Relaxed surfaces of La3SnN (Cmcm)

Miller indices refer to the conventional cell with roughly a = 4.0 Å, b = 13.3 Å, c = 10.2 Å. A slab's termination, or an adsorbate's site, needn't be the most stable one. Unless it was free, the lattice is the bulk crystal's, which may come from another functional.

A (130) slab (24 La, 8 N and 8 Sn atoms, net moment 8.3 μB), relaxed in r2SCAN:
40
Lattice="8.9224 0 0 0 10.4443 0 0 0 25.9003" pbc="T T F"
La 8.734 0.401 7.978
La 8.734 4.821 7.978
Sn 2.443 2.611 8.199
La 5.967 2.611 8.38
N 6.575 0.03 8.749
N 6.575 5.192 8.749
Sn 1.442 7.833 8.856
La 4.052 5.656 9.036
La 4.052 10.01 9.036
La 7.073 7.833 9.073
Sn 0.267 2.611 10.451
La 6.56 0.417 11.212
La 3.713 2.611 11.235
La 6.56 4.806 11.212
N 3.88 5.317 11.451
N 3.88 10.35 11.451
La 1.408 5.653 11.701
La 1.408 10.013 11.701
La 4.405 7.833 12.051
Sn 7.761 7.833 12.218
Sn 6.315 2.611 13.683
La 0.749 2.611 13.849
La 3.745 0.431 14.2
La 3.745 4.791 14.2
N 1.274 0.094 14.45
N 1.274 5.128 14.45
La 7.516 5.639 14.688
La 1.441 7.833 14.666
La 7.516 10.028 14.688
Sn 4.887 7.833 15.449
La 7.003 2.611 16.828
La 1.102 0.434 16.864
La 1.102 4.788 16.864
Sn 3.711 2.611 17.044
N 7.501 5.252 17.152
N 7.501 10.414 17.152
La 8.109 7.833 17.52
Sn 2.711 7.833 17.702
La 5.342 5.623 17.922
La 5.342 10.043 17.922

A (112) slab (24 La, 8 N and 8 Sn atoms, net moment 5.6 μB), relaxed in r2SCAN with the first 16 atoms held:
40
Lattice="7.0295 0 0 2.1478 12.8399 0 0 0 27.7902" pbc="T T F"
La 5.986 9.499 11.758
La 5.395 0.046 12.245
La 4.912 3.774 12.255
La 1.044 2.55 12.498
La 7.59 6.278 12.507
La 2.118 9.665 12.995
Sn 4.347 12.244 13.142
N 5.956 2.076 13.895
N 7.029 8.496 13.895
Sn 2.682 4.747 14.648
La 4.912 7.326 14.796
La 3.838 1.602 15.293
La 6.469 10.713 15.283
La 6.999 0.378 15.535
La 6.516 4.106 15.545
La 8.073 7.493 16.032
La 6.864 11.677 8.745
N 6.504 0.069 8.767
Sn 4.74 8.752 8.824
La 6.422 2.288 9.131
La 5.999 5.74 9.227
La 1.526 8.526 9.409
La 2.217 4.659 9.56
La 3.188 11.791 9.918
Sn 3.243 1.585 10.077
N 8.062 10.569 10.687
N 7.144 4.267 10.834
Sn 3.791 6.999 11.462
Sn 3.236 10.063 16.1
N 4.92 0.16 16.992
N 5.856 6.2 17.038
La 3.58 5.064 17.754
N 6.411 10.175 17.849
Sn 1.504 2.292 17.931
La 5.078 12.136 18.146
La 5.213 8.28 18.316
La 5.385 1.658 18.659
La 8.34 10.699 18.702
La 7.017 5.19 18.917
Sn 2.006 7.592 19.325

A (112) slab (24 La, 8 N and 8 Sn atoms, net moment 7.3 μB), relaxed in r2SCAN with the first 16 atoms held:
40
Lattice="7.0295 0 0 2.1478 12.8399 0 0 0 27.0371" pbc="T T F"
La 5.395 8.541 11.492
La 4.912 12.269 11.502
La 8.073 11.045 11.744
La 5.442 1.934 11.754
La 6.999 5.321 12.242
Sn 2.199 7.9 12.389
N 4.882 4.151 13.142
N 5.956 10.571 13.142
Sn 0.534 0.403 13.895
La 2.764 2.982 14.042
La 4.321 6.369 14.53
La 3.838 10.097 14.54
La 6.999 8.873 14.782
La 6.516 12.602 14.792
La 5.926 3.149 15.279
Sn 1.125 5.728 15.427
Sn 2.729 4.519 8.051
La 4.775 7.217 8.142
La 3.85 1.444 8.424
La 6.442 10.827 8.558
La 6.504 4.218 8.68
La 0.058 0.293 8.794
Sn 3.272 10.087 9.232
La 8.17 7.416 9.263
N 5.939 6.297 10.007
N 7.113 12.71 10.038
Sn 1.664 2.63 10.682
La 3.82 5.165 11.079
N 4.858 8.584 16.132
N 3.793 2.108 16.161
N 5.222 11.949 16.777
N 4.408 5.585 16.905
La 1.175 0.362 17.017
Sn 8.54 10.522 17.329
La 3.032 7.651 17.393
La 3.044 3.847 17.63
La 5.392 10.063 17.938
La 4.657 0.731 18.007
La 6.232 6.089 17.997
Sn 6.885 3.025 18.585

A (114) slab (30 La, 10 N and 10 Sn atoms, net moment 8.6 μB), relaxed in r2SCAN:
50
Lattice="7.0295 0 0 -2.7339 18.2263 0 0 0 26.1599" pbc="T T F"
La 4.992 1.752 7.851
Sn 3.991 5.012 8.372
La 2.984 10.256 8.45
La 0.673 4.534 8.891
La 1.492 13.973 8.914
N 5.654 0.124 9.202
La -0.792 7.847 9.228
Sn -1.699 13.125 9.211
N 1.305 9.05 9.3
La 4.07 16.226 9.622
La 0.871 17.43 10.035
Sn 2.878 2.582 10.283
La 2.464 7.355 10.535
N 0.24 6.173 10.665
La 0.479 10.932 10.859
N 2.06 15.266 10.872
La 6.641 1.49 11.032
La 5.165 4.728 11.432
Sn 4.493 9.875 11.422
La 3.175 13.021 11.832
La -0.106 14.206 12.17
Sn -1.311 17.387 12.463
La 1.152 4.284 12.775
La -0.436 7.639 12.989
N 5.956 2.925 13.08
N 1.074 12.038 13.08
La 2.584 16.436 13.171
La 3.73 1.565 13.385
Sn 3.458 6.689 13.697
La 2.254 9.87 13.99
La -1.027 11.055 14.328
La 6.746 1.121 14.728
Sn 4.684 14.2 14.738
La 5.27 4.359 15.128
N 0.087 8.809 15.288
La 1.668 13.143 15.301
N 1.908 17.903 15.495
La -0.317 16.72 15.625
Sn 2.003 3.267 15.877
La 1.277 6.646 16.125
La 5.107 7.85 16.538
Sn 3.847 10.95 16.949
N 0.843 15.026 16.86
La 2.94 16.228 16.931
N -0.772 5.725 16.958
La 0.656 10.102 17.245
La 4.209 1.315 17.269
La -0.836 13.819 17.71
Sn 0.891 0.838 17.788
La -0.11 4.097 18.309

A (113) slab (30 La, 10 N and 10 Sn atoms, net moment 5.5 μB), relaxed in r2SCAN with the first 20 atoms held:
50
Lattice="7.0295 0 0 3.2217 15.3162 0 0 0 27.8455" pbc="T T F"
La 3.838 0.088 11.642
Sn 2.682 3.299 11.634
N 7.029 7.122 11.64
Sn 4.347 10.945 11.645
La 3.192 14.156 11.637
La 4.912 5.798 12.29
La 6.516 2.492 12.386
N 8.103 13.414 12.913
La 6.469 9.02 13.44
La 8.073 5.715 13.535
Sn 1.608 0.567 14.181
N 5.956 4.391 14.186
Sn 3.273 8.214 14.191
La 9.147 11.425 14.184
La 5.986 12.673 14.189
La 3.838 3.066 14.837
La 8.664 15.077 14.933
N 7.029 10.683 15.459
La 5.395 6.289 15.986
La 6.999 2.984 16.082
La 8.512 14.621 8.428
La 2.931 10.8 8.545
Sn 3.964 6.348 8.931
La 4.627 3.118 8.993
Sn 5.288 13.675 9.07
La 0.869 1.554 9.233
N 8.259 9.869 9.584
La 6.118 8.653 9.803
N 6.595 3.455 9.896
La 7.733 5.388 9.864
N 5.895 0.566 10.254
La 7.47 11.856 10.885
La 2.327 8.359 11.068
La 8.151 8.622 16.727
La 4.962 9.965 16.733
Sn 2.231 5.419 16.756
Sn 3.734 13.112 16.768
N 4.765 1.606 16.932
La 2.524 0.394 17.358
La 7.67 12.169 17.493
N 5.934 7.906 18.053
La 4.215 3.412 18.566
La 5.775 0.127 18.65
N 6.897 14.197 18.798
La 3.81 7.293 19.184
Sn 0.926 2.691 19.294
La 7.054 5.905 19.253
Sn 2.89 10.467 19.339
La 6.637 9.407 19.839
La 5.215 13.19 19.845

A (111) slab (36 La, 12 N and 12 Sn atoms, net moment 8.5 μB), relaxed in r2SCAN with the first 22 atoms held:
60
Lattice="11.1437 0 0 -1.3548 13.9935 0 0 0 26.1888" pbc="T T F"
N 9.789 0.948 11.336
N 9.111 7.945 11.336
La 3.139 6.318 11.62
La 2.462 13.314 11.62
La 1.092 1.748 12.064
La 0.415 8.744 12.064
La 8.711 2.971 12.522
La 8.033 9.968 12.522
N 3.54 1.422 13.094
Sn 0.415 4.893 13.102
Sn 5.987 4.947 13.087
N 2.862 8.418 13.094
Sn -0.262 11.89 13.102
Sn 5.309 11.944 13.087
La 8.834 6.869 13.666
La 8.157 13.866 13.666
La 5.987 1.096 14.125
La 5.309 8.092 14.125
La 3.263 3.522 14.568
La 2.585 10.519 14.568
N 8.434 1.896 14.853
N 7.757 8.892 14.853
La 4.764 5.38 8.247
La 4.004 12.259 8.322
La 2.905 0.844 8.441
La 2.188 7.484 8.39
Sn 2.01 3.99 9.179
La 9.439 8.951 9.191
Sn 1.374 10.564 9.153
La 10.297 1.983 9.295
Sn 7.528 3.787 9.396
Sn 6.878 10.949 9.459
N 4.894 0.108 9.6
N 4.261 7.158 9.608
La -1.158 12.586 10.131
N 1.675 0.347 10.174
La 10.269 5.687 10.17
La 7.463 0.069 10.56
La 6.771 6.975 10.585
La 4.115 9.551 10.914
La 4.755 2.64 11.05
La 1.647 7.2 15.139
La 2.286 0.289 15.274
La 10.774 2.865 15.604
La 10.082 9.771 15.629
La 7.276 4.153 16.019
N 4.727 9.493 16.014
La 6.204 11.247 16.058
N 2.141 2.682 16.58
N 1.508 9.732 16.589
Sn 9.313 12.885 16.73
Sn 10.017 6.053 16.793
La 7.248 7.857 16.893
La 8.106 0.889 16.998
Sn 4.392 5.85 17.01
Sn 3.673 13.269 17.036
La 3.497 8.996 17.748
La 4.214 2.356 17.799
La 1.638 4.46 17.942
La 1.043 11.575 17.867

A (111) slab (18 La, 6 N and 6 Sn atoms, net moment 4.6 μB), relaxed in r2SCAN with the first 12 atoms held:
30
Lattice="7.0295 0 0 1.0739 11.0918 0 0 0 25.9046" pbc="T T F"
La 4.912 4.844 11.052
N 7.029 9.835 11.336
La 1.044 3.733 11.62
La 5.395 1.256 12.064
La 4.912 8.957 12.522
Sn 2.199 0.885 13.102
N 5.956 3.66 13.094
Sn 2.682 6.436 13.087
La 1.044 9.455 13.666
La 6.516 6.064 14.125
La 3.838 3.587 14.568
N 5.956 8.577 14.853
La 1.981 5.185 8.239
La 6.49 2.717 8.409
N 6.553 0.571 8.862
La 5.857 10.38 9.116
Sn 3.252 2.377 9.249
Sn 3.697 7.678 9.631
N 7.333 4.955 9.676
La 2.223 10.797 10.153
La 7.518 7.377 10.583
La 6.983 2.366 15.198
La 5.288 11.056 15.603
La 3.637 7.629 16
N 4.563 2.458 16.613
Sn 2.112 10.582 16.748
Sn 1.473 5 16.938
La 6.992 8.145 16.982
La 5.266 4.476 17.708
La 2.714 2.181 17.928
